Relaxed structures from a DFT study of gaseous TiMeF3; name: trifluoro(methyl)titanium

They can include metastable forms and fragments. An ion may have rearranged or come apart. Learned potentials proposed many of the starting structures.

The cation of TiMeF3 (1 C, 3 F, 3 H and 1 Ti atoms, charge +1, doublet), relaxed in ωB97X-D3(BJ):
8
pbc="F F F"
Ti -0.178 -0.165 1.045
C 0.21 0.196 -1.251
H -0.82 0.459 -1.501
H 0.941 0.995 -1.113
H 0.566 -0.814 -1.466
F -0.921 1.285 1.55
F 1.392 -0.418 1.664
F -1.19 -1.539 1.072

The anion of TiMeF3 (1 C, 3 F, 3 H and 1 Ti atoms, charge -1, doublet), relaxed in ωB97X-D3(BJ):
8
pbc="F F F"
Ti -0.173 -0.16 1.009
C 0.211 0.118 -1.103
H -0.717 0.358 -1.64
H 0.909 0.951 -1.265
H 0.646 -0.774 -1.578
F -0.929 1.329 1.875
F 1.545 -0.349 1.699
F -1.491 -1.474 1.004
